Relaxed crystal structures

Sn2OI2 (C2/m), relaxed in HSE06+D3:
{"group": "C2/m", "cell": {"a": 12.578, "b": 6.377, "c": 9.317, "beta": 125.89}, "sites": [["Sn", "4i", 0.06, 0, 0.3804], ["Sn", "4i", 0.3092, 0, 0.8751], ["O", "4i", 0.1209, 0, 0.6472], ["I", "4i", 0.1878, 0, 0.0888], ["I", "4i", 0.4084, 0, 0.6262]]}

SnI4 (Pa-3), relaxed in HSE06+D3:
{"group": "Pa-3", "cell": {"a": 11.929}, "sites": [["Sn", "8c", 0.1271, 0.1271, 0.1271], ["I", "8c", 0.2561, 0.2561, 0.2561], ["I", "24d", 0, -0.0036, 0.2569]]}

SnICl (Pnma), relaxed in HSE06+D3:
{"group": "Pnma", "cell": {"a": 8.302, "b": 4.35, "c": 9.909}, "sites": [["Sn", "4c", 0.3461, 0.25, 0.148], ["Cl", "4c", 0.1436, 0.25, 0.4455], ["I", "4c", 0.0115, 0.25, 0.8311]]}

SnI2 (P-3m1), relaxed in HSE06+D3:
{"group": "P-3m1", "cell": {"a": 4.429, "c": 6.838}, "sites": [["Sn", "1a", 0, 0, 0], ["I", "2d", "1/3", "2/3", 0.2706]]}

AlSn2I3Cl4 (P-3), relaxed in HSE06+D3:
{"group": "P-3", "cell": {"a": 9.036, "c": 9.845}, "sites": [["Sn", "1a", 0, 0, 0], ["Sn", "3e", 0.5, 0, 0], ["I", "6g", 0.1637, 0.8266, 0.1806], ["Cl", "2d", "2/3", "1/3", 0.1452], ["Al", "2d", "2/3", "1/3", 0.3865], ["Cl", "6g", 0.8509, 0.2644, 0.4281]]}

GaSn3I5Cl4 (P-3), relaxed in HSE06+D3:
{"group": "P-3", "cell": {"a": 7.682, "c": 18.113}, "sites": [["Sn", "6g", 0.3341, 0.0096, 0.1922], ["I", "6g", 0.6779, 0.0111, 0.0892], ["I", "2c", 0, 0, 0.2902], ["I", "2d", "2/3", "1/3", 0.2937], ["Cl", "2d", "1/3", "2/3", 0.2737], ["Ga", "2d", "1/3", "2/3", 0.4088], ["Cl", "6g", 0.077, 0.6987, 0.4287]]}

GaSn3I5BrCl3 (P-3), relaxed in HSE06+D3:
{"group": "P-3", "cell": {"a": 7.648, "c": 18.667}, "sites": [["Sn", "6g", 0.334, 0.0115, 0.1869], ["I", "6g", 0.6721, 0.0048, 0.0865], ["I", "2c", 0, 0, 0.2846], ["I", "2d", "2/3", "1/3", 0.2875], ["Br", "2d", "1/3", "2/3", 0.2717], ["Ga", "2d", "1/3", "2/3", 0.4139], ["Cl", "6g", 0.0762, 0.7012, 0.4293]]}

GaSn3I3Br2Cl4 (P-3), relaxed in HSE06+D3:
{"group": "P-3", "cell": {"a": 7.608, "c": 17.931}, "sites": [["Sn", "6g", 0.334, 0.013, 0.1965], ["I", "6g", 0.669, 0.0017, 0.0907], ["Br", "2c", 0, 0, 0.2817], ["Br", "2d", "2/3", "1/3", 0.2849], ["Cl", "2d", "1/3", "2/3", 0.2708], ["Ga", "2d", "1/3", "2/3", 0.4106], ["Cl", "6g", 0.074, 0.7005, 0.4252]]}

Sn3SbI5Cl4 (P-1), relaxed in HSE06+D3:
{"group": "P-1", "cell": {"a": 7.978, "b": 7.798, "c": 18.101, "alpha": 100.81, "beta": 75.77, "gamma": 119.25}, "sites": [["Sn", "2i", 0.1093, 0.6959, 0.148], ["Sn", "2i", 0.4124, 0.3828, 0.1858], ["Sn", "2i", 0.7596, 1.0283, 0.1491], ["I", "2i", 0.1863, 0.0812, 0.0678], ["I", "2i", 0.751, 0.363, 0.0679], ["I", "2i", 0.7907, 0.7831, 0.2569], ["I", "2i", 0.3802, 0.9964, 0.2597], ["I", "2i", -0.0245, 0.3776, 0.2568], ["Cl", "2i", 0.4545, 0.6333, 0.0968], ["Sb", "2i", 0.3931, 0.7642, 0.4159], ["Cl", "2i", 0.078, 0.7343, 0.4503], ["Cl", "2i", 0.3008, 0.4231, 0.3861], ["Cl", "2i", 0.4326, 0.7652, 0.5423]]}

GaSn4I6Br3Cl4 (P-3), relaxed in HSE06+D3:
{"group": "P-3", "cell": {"a": 7.454, "c": 28.162}, "sites": [["Sn", "6g", 0.3335, 0.005, 0.2923], ["Sn", "2d", "2/3", "1/3", 0.0899], ["I", "2d", "2/3", "1/3", -0.0044], ["I", "6g", 0.0073, 0.3357, 0.121], ["Br", "6g", 0.6904, 0.0216, 0.2338], ["I", "2c", 0, 0, 0.3579], ["I", "2d", "2/3", "1/3", 0.3596], ["Cl", "2d", "1/3", "2/3", 0.3516], ["Ga", "2d", "1/3", "2/3", 0.4389], ["Cl", "6g", 0.0669, 0.6962, 0.4514]]}

Hg3Ga2Sn6I14Br2Cl8 (P-1), relaxed in HSE06+D3:
{"group": "P-1", "cell": {"a": 7.53, "b": 7.677, "c": 24.885, "alpha": 87.97, "beta": 94.48, "gamma": 119.68}, "sites": [["Hg", "1a", 0, 0, 0], ["Hg", "2i", 0.3387, 0.6647, -0.0067], ["I", "2i", 0.2725, 0.0018, 0.0741], ["I", "2i", 0.596, 0.6655, 0.0729], ["I", "2i", 0.9502, 0.3354, 0.0743], ["Sn", "2i", 0.2838, 0.0109, 0.2708], ["Sn", "2i", 0.9466, 0.3229, 0.2732], ["Sn", "2i", 0.619, 0.6586, 0.2714], ["I", "2i", 0.6165, 0.0117, 0.1973], ["I", "2i", 0.9208, 0.6596, 0.197], ["Br", "2i", 0.2613, 0.3095, 0.2048], ["I", "2i", 0.9565, -0.0138, 0.3442], ["I", "2i", 0.6378, 0.3322, 0.3468], ["Cl", "2i", 0.3007, 0.6792, 0.3337], ["Ga", "2i", 0.3207, 0.6688, 0.4325], ["Cl", "2i", 0.0611, 0.6966, 0.448], ["Cl", "2i", 0.2915, 0.3787, 0.4435], ["Cl", "2i", 0.6162, 0.9228, 0.4493]]}

Hg3Ga2Sn6I14Br2Cl8 (P-1), relaxed in r2SCAN:
{"group": "P-1", "cell": {"a": 8.008, "b": 8.143, "c": 24.156, "alpha": 89.88, "beta": 90.81, "gamma": 118.45}, "sites": [["Hg", "1a", 0, 0, 0], ["Hg", "2i", 0.3272, 0.6666, 0.004], ["I", "2i", 0.2459, 0.0119, 0.0752], ["I", "2i", 0.5651, 0.663, 0.0799], ["I", "2i", 0.9038, 0.332, 0.0748], ["Sn", "2i", 0.188, 0.0167, 0.2931], ["Sn", "2i", 0.8449, 0.316, 0.2942], ["Sn", "2i", 0.5458, 0.6589, 0.2689], ["I", "2i", 0.5237, 0.0708, 0.2154], ["I", "2i", 0.9086, 0.6741, 0.2155], ["Br", "2i", 0.119, 0.2597, 0.2255], ["I", "2i", 0.7847, -0.0531, 0.3516], ["I", "2i", 0.5158, 0.3822, 0.3546], ["Cl", "2i", 0.2502, 0.6723, 0.3327], ["Ga", "2i", 0.2027, 0.6651, 0.4286], ["Cl", "2i", 0.1579, 0.9051, 0.4361], ["Cl", "2i", -0.05, 0.3931, 0.431], ["Cl", "2i", 0.4453, 0.6821, 0.4707]]}

Hg2CdGa2Sn6I14Br2Cl8 (P-1), relaxed in HSE06+D3:
{"group": "P-1", "cell": {"a": 7.459, "b": 8.24, "c": 22.602, "alpha": 88.91, "beta": 93.54, "gamma": 119.47}, "sites": [["Cd", "1a", 0, 0, 0], ["Hg", "2i", 0.3472, 0.715, 0.002], ["I", "2i", 0.2978, 0.0052, 0.0848], ["I", "2i", 0.6404, 0.6914, 0.0691], ["I", "2i", 0.9689, 0.3133, 0.0682], ["Sn", "2i", 0.3215, 0.0343, 0.2583], ["Sn", "2i", 1.0013, 0.3181, 0.2934], ["Sn", "2i", 0.6573, 0.6524, 0.2829], ["I", "2i", 0.7079, 0.0022, 0.2078], ["I", "2i", 0.9336, 0.6099, 0.2042], ["Br", "2i", 0.316, 0.3678, 0.2058], ["I", "2i", 1.0219, -0.0138, 0.3517], ["I", "2i", 0.6316, 0.2875, 0.3549], ["Cl", "2i", 0.3393, 0.7604, 0.3308], ["Ga", "2i", 0.3256, 0.6936, 0.4321], ["Cl", "2i", 0.0627, 0.7007, 0.4605], ["Cl", "2i", 0.2668, 0.4103, 0.419], ["Cl", "2i", 0.6273, 0.8745, 0.4694]]}

GaSn3I5Cl4 (P-3), relaxed in r2SCAN:
{"group": "P-3", "cell": {"a": 7.89, "c": 18.858}, "sites": [["Sn", "6g", 0.3336, 0.011, 0.1945], ["I", "6g", 0.6798, 0.0128, 0.0963], ["I", "2c", 0, 0, 0.2878], ["I", "2d", "2/3", "1/3", 0.2902], ["Cl", "2d", "1/3", "2/3", 0.2731], ["Ga", "2d", "1/3", "2/3", 0.4033], ["Cl", "6g", 0.0825, 0.6952, 0.424]]}

AlSn3I5Cl4 (P-3), relaxed in r2SCAN:
{"group": "P-3", "cell": {"a": 7.934, "c": 18.646}, "sites": [["Sn", "6g", 0.3335, 0.0156, 0.1959], ["I", "6g", 0.6789, 0.0119, 0.0972], ["I", "2c", 0, 0, 0.2901], ["I", "2d", "2/3", "1/3", 0.2923], ["Cl", "2d", "1/3", "2/3", 0.2738], ["Al", "2d", "1/3", "2/3", 0.3992], ["Cl", "6g", 0.0878, 0.6931, 0.4228]]}

AlSn3SbI8Cl4 (P-3), relaxed in r2SCAN:
{"group": "P-3", "cell": {"a": 7.844, "c": 25.987}, "sites": [["Sb", "2d", "1/3", "2/3", 0.0083], ["I", "6g", 0.3398, -0.0206, 0.0678], ["Sn", "6g", 0.3332, 0.0131, 0.2779], ["I", "6g", 0.6812, 0.0134, 0.206], ["I", "2c", 0, 0, 0.3464], ["I", "2d", "2/3", "1/3", 0.3478], ["Cl", "2d", "1/3", "2/3", 0.3364], ["Al", "2d", "1/3", "2/3", 0.4268], ["Cl", "6g", 0.0838, 0.6914, 0.4434]]}

Hg3Al2Sn6I16Cl8 (P-1), relaxed in HSE06+D3:
{"group": "P-1", "cell": {"a": 7.602, "b": 7.702, "c": 24.822, "alpha": 87.87, "beta": 94.44, "gamma": 119.57}, "sites": [["Hg", "1a", 0, 0, 0], ["Hg", "2i", 0.3347, 0.6657, -0.0021], ["I", "2i", 0.2697, -0.0021, 0.0735], ["I", "2i", 0.6006, 0.6674, 0.0735], ["I", "2i", 0.9404, 0.3357, 0.0743], ["Sn", "2i", 0.286, 0.0144, 0.2762], ["Sn", "2i", 0.9385, 0.3216, 0.276], ["Sn", "2i", 0.6286, 0.6668, 0.2763], ["I", "2i", 0.6104, 0.0089, 0.2006], ["I", "2i", 0.9239, 0.6691, 0.2009], ["I", "2i", 0.2666, 0.324, 0.2006], ["I", "2i", 0.9669, 0.0011, 0.3482], ["I", "2i", 0.6352, 0.3348, 0.351], ["Cl", "2i", 0.2935, 0.6686, 0.3364], ["Al", "2i", 0.3174, 0.6676, 0.4308], ["Cl", "2i", 0.0693, 0.7002, 0.4482], ["Cl", "2i", 0.2899, 0.3858, 0.4467], ["Cl", "2i", 0.6055, 0.9157, 0.4476]]}
